Crystal record: LaRh2Si2P (I4/mmm)

This crystal was derived from LaRh2Si2N (I4/mmm; itself a constructed crystal) by replacing N by P.

How was it computed?
The geometry is from r2SCAN (our DFT code, 500 eV cutoff) under symmetry constraints. Values from the hybrid HSE06 (our DFT code), PBEsol (our DFT code) and the machine-learned potential MACE-MPA-0 follow a separate relaxation.

Computing times, on virtual CPUs of a shared AMD EPYC server
Method | k-points | One run
r2SCAN (our DFT code) | 9×9×9 | 41 s on 1 CPU
r2SCAN (VASP) | 9×9×9 | not given
PBEsol (our DFT code) | 9×9×9 | 29 s on 1 CPU
r2SCAN+SOC (our DFT code) | 9×9×9 | 89 s on 1 CPU
MS0 (VASP) | 9×9×9 | not given
HSE06 (our DFT code) | 7×7×7 | 71 s on 4 CPUs
MACE-MPA-0 | n/a | under 1 s on 1 CPU
One run is the wall time to compute the 6-atom cell from scratch, at fixed geometry with those k-points, plus any analysis of its bands, orbitals and charges, which differs between methods.

A machine-learned potential finds that this structure, once disturbed, distorts and gains at least 24 meV per atom. The formation energy's elemental references include orthorhombic P. HSE06 tends to make a metal's bands too wide and its moments too large, so a GGA is often nearer to measurement. The density of states is a broadened average over interpolated bands, and can be 20% or more from the value at the Fermi level itself.

What does the calculation predict?
Formation energy (eV/atom): r2SCAN gives −0.974, HSE06 gives −1.053, PBEsol gives −0.895, MACE-MPA-0 gives −0.949
Volume per atom (Å³): r2SCAN gives 19.18, HSE06 gives 18.99, PBEsol gives 18.81, MACE-MPA-0 gives 19.39
Bulk modulus (GPa): HSE06 gives 118, PBEsol gives 121, MACE-MPA-0 gives 101
Density of states at E_F (states/eV per atom): r2SCAN gives 0.43, HSE06 gives 0.35, PBEsol gives 0.46
Shear modulus (GPa): HSE06 gives 32, PBEsol gives 30, MACE-MPA-0 gives 42
Highest phonon at Γ (cm⁻¹): r2SCAN gives 446, HSE06 gives 438, PBEsol gives 475, MACE-MPA-0 gives 388

It has no band gap in r2SCAN. It has none in HSE06 either.

What is known of its stability?
At 0 K, r2SCAN finds it unstable, with imaginary vibration at the zone centre (down to 64i cm⁻¹).

Where are the atoms?
The crystal is tetragonal (I4/mmm). Its primitive cell in extended XYZ format, in Å:
6
Lattice="0 0 -4.1346 0 -4.1346 0 -6.7315 2.0673 2.0673" pbc="T T T"
P 0 -2.067 -2.067
Si -2.268 -2.067 -2.067
Si -4.464 0 0
Rh -3.366 0 -2.067
Rh -3.366 -2.067 0
La 0 0 0